Relaxed point defects in TiSiNi6 (Fm-3m)

Each is one defect in a periodic cell, named by the atoms that it adds and removes. Nearby atoms may have rearranged, and its site needn't be the most stable one. Unless it was free, the lattice is the bulk crystal's, which may come from another functional.

One Ti vacancy (Ni48Si8Ti7, net moment 3 μB), relaxed in r2SCAN:
63
Lattice="7.0335 0 -7.0335 -7.0335 -7.0335 0 0 7.0335 -7.0335" pbc="T T T"
Ni -1.757 -1.757 -10.551
Ni 1.757 -1.757 -10.551
Si 0 0 -10.577
Ni -1.757 1.757 -10.551
Ni 1.757 1.757 -10.551
Si 3.517 3.517 -10.55
Ni -1.757 -3.518 -8.79
Ni 1.757 -3.518 -8.79
Ni -3.518 -1.757 -8.79
Ni 0 -1.757 -8.791
Ni 3.518 -1.757 -8.79
Ni -1.757 0 -8.791
Ni 1.757 0 -8.791
Ni -3.518 1.757 -8.79
Ni 0 1.757 -8.791
Ni 3.518 1.757 -8.79
Ni -1.757 3.518 -8.79
Ni 1.757 3.518 -8.79
Si 0 -3.543 -7.034
Ni -1.757 -1.757 -7.034
Ni 1.757 -1.757 -7.034
Si -3.543 0 -7.034
Ti 0 0 -7.034
Si 3.543 0 -7.034
Ni 5.3 1.734 -7.034
Ni -1.757 1.757 -7.034
Ni 1.757 1.757 -7.034
Si 0 3.543 -7.034
Ti 3.517 3.517 -7.034
Ni 1.734 5.3 -7.034
Ni 0 -5.3 -5.3
Ni -1.757 -3.518 -5.277
Ni 1.757 -3.518 -5.277
Ni -3.518 -1.757 -5.277
Ni 0 -1.757 -5.276
Ni 3.518 -1.757 -5.277
Ni -5.3 0 -5.3
Ni -1.757 0 -5.276
Ni 1.757 0 -5.276
Ni 5.3 0 -5.3
Ni -3.518 1.757 -5.277
Ni 0 1.757 -5.276
Ni 3.518 1.757 -5.277
Ni -1.757 3.518 -5.277
Ni 1.757 3.518 -5.277
Ni 0 5.3 -5.3
Si -3.517 -3.517 -3.517
Ti 0 -3.517 -3.517
Ni -1.757 -1.757 -3.516
Ni 1.757 -1.757 -3.516
Ti -3.517 0 -3.517
Si 0 0 -3.49
Ti 3.517 0 -3.517
Ni -1.757 1.757 -3.516
Ni 1.757 1.757 -3.516
Ti 0 3.517 -3.517
Ni 0 -1.734 -1.734
Ni -1.734 0 -1.734
Ni 1.734 0 -1.734
Ni 0 1.734 -1.734
Ni -5.3 -5.3 0
Ti -3.517 -3.517 0
Ni -1.734 -1.734 0

One Ni vacancy (Ni47Si8Ti8), relaxed in r2SCAN:
63
Lattice="7.0335 0 -7.0335 -7.0335 -7.0335 0 0 7.0335 -7.0335" pbc="T T T"
Ni 0 -1.732 -12.289
Ni -1.755 0.012 -12.291
Ni 1.755 0.012 -12.291
Ni 3.512 1.758 -12.309
Si 0 0.008 -10.558
Ni -1.755 1.741 -10.562
Ni 1.755 1.741 -10.562
Si 3.506 3.517 -10.55
Ti 0 -3.512 -10.545
Ni 5.262 5.276 -10.544
Ni 0 -5.256 -8.766
Ni 0 -1.758 -8.792
Ni -1.771 -0.006 -8.793
Ni 1.771 -0.006 -8.793
Ni 0 1.739 -8.818
Ni 3.517 1.758 -8.792
Ni -1.734 3.509 -8.805
Ni 1.734 3.509 -8.805
Ni 5.262 3.523 -8.791
Ni 3.493 5.275 -8.792
Ni -1.755 -5.258 -7.022
Ni 1.755 -5.258 -7.022
Si 0 -3.525 -7.026
Ni -1.771 -1.759 -7.04
Ni 1.771 -1.759 -7.04
Si -3.527 0 -7.033
Ti 0 -0.005 -7.038
Si 3.527 0 -7.033
Ni -1.752 1.755 -7.037
Ni 1.752 1.755 -7.037
Ti -3.487 3.524 -7.041
Si 0 3.517 -7.034
Ti 3.487 3.524 -7.041
Ni -1.734 5.289 -7.026
Ni 1.734 5.289 -7.026
Ti 0 -6.938 -6.938
Ni -3.512 -5.275 -5.275
Ni -1.755 -3.529 -5.293
Ni 1.755 -3.529 -5.293
Ni -3.517 -1.758 -5.275
Ni 0 -1.785 -5.295
Ni 3.517 -1.758 -5.275
Ni -1.752 -0.003 -5.278
Ni 1.752 -0.003 -5.278
Ni 0 1.758 -5.275
Ni -1.752 3.52 -5.272
Ni 1.752 3.52 -5.272
Ti 0 -3.612 -3.612
Si -3.506 -3.517 -3.517
Ni -5.262 -1.758 -3.51
Ni -1.734 -1.772 -3.524
Ni 1.734 -1.772 -3.524
Ti -3.487 -0.008 -3.509
Si 0 -0.001 -3.516
Ti 3.487 -0.008 -3.509
Ni -1.752 1.762 -3.513
Ni 1.752 1.762 -3.513
Ni -3.517 -5.275 -1.758
Ni -5.262 -3.51 -1.758
Ni -3.493 -1.758 -1.758
Ni 0 -1.758 -1.758
Ni -1.734 0.008 -1.745
Ni 1.734 0.008 -1.745

One Si vacancy (Ni48Si7Ti8, net moment 2.2 μB), relaxed in r2SCAN:
63
Lattice="7.0335 0 -7.0335 -7.0335 -7.0335 0 0 7.0335 -7.0335" pbc="T T T"
Ti 3.517 3.517 -14.039
Ni -1.752 -1.752 -10.55
Si 0 0 -10.55
Ti 3.517 0.028 -10.55
Ni 1.752 1.752 -10.55
Ti 0.028 3.517 -10.55
Ti 7.005 3.517 -10.55
Ti 3.517 7.005 -10.55
Ni -1.752 -3.517 -8.786
Ni -3.517 -1.752 -8.786
Ni 0.002 -1.757 -8.79
Ni -1.757 0.002 -8.79
Ni 1.757 -0.002 -8.79
Ni -0.002 1.757 -8.79
Ni 3.517 1.752 -8.786
Ni 1.752 3.517 -8.786
Ti 3.517 3.517 -7.062
Ni -1.757 -5.277 -7.032
Si 0 -3.517 -7.034
Ni -5.277 -1.757 -7.032
Ni -1.757 -1.757 -7.032
Ni 1.757 -1.757 -7.035
Si -3.517 0 -7.034
Ti 0 0 -7.034
Si 3.517 0 -7.034
Ni -1.757 1.757 -7.035
Ni 1.757 1.757 -7.032
Si 0 3.517 -7.034
Ni -1.757 -7.032 -5.277
Ni -3.517 -5.274 -5.274
Ni -0.002 -5.277 -5.277
Ni -5.274 -3.517 -5.274
Ni -1.759 -3.517 -5.274
Ni 1.752 -3.517 -5.282
Ni -7.032 -1.757 -5.277
Ni -3.517 -1.759 -5.274
Ni -0.002 -1.757 -5.277
Ni 3.517 -1.752 -5.282
Ni -5.277 -0.002 -5.277
Ni -1.757 -0.002 -5.277
Ni 1.757 0.002 -5.277
Ni -3.517 1.752 -5.282
Ni 0.002 1.757 -5.277
Ni -1.752 3.517 -5.282
Ni -5.274 -5.274 -3.517
Ni -1.759 -5.274 -3.517
Si -3.517 -3.517 -3.517
Ni -5.274 -1.759 -3.517
Ni -1.759 -1.759 -3.517
Ni 1.752 -1.752 -3.517
Si 0 0 -3.517
Ni -1.752 1.752 -3.517
Ni -5.277 -7.032 -1.757
Ni -7.032 -5.277 -1.757
Ni -3.517 -5.274 -1.759
Ni -5.274 -3.517 -1.759
Ni -1.759 -3.517 -1.759
Ni -3.517 -1.759 -1.759
Ni -0.002 -1.757 -1.757
Ni -1.757 -0.002 -1.757
Ni -5.277 -5.277 -0.002
Ni -1.757 -1.757 -0.002
Ti 0 0 0
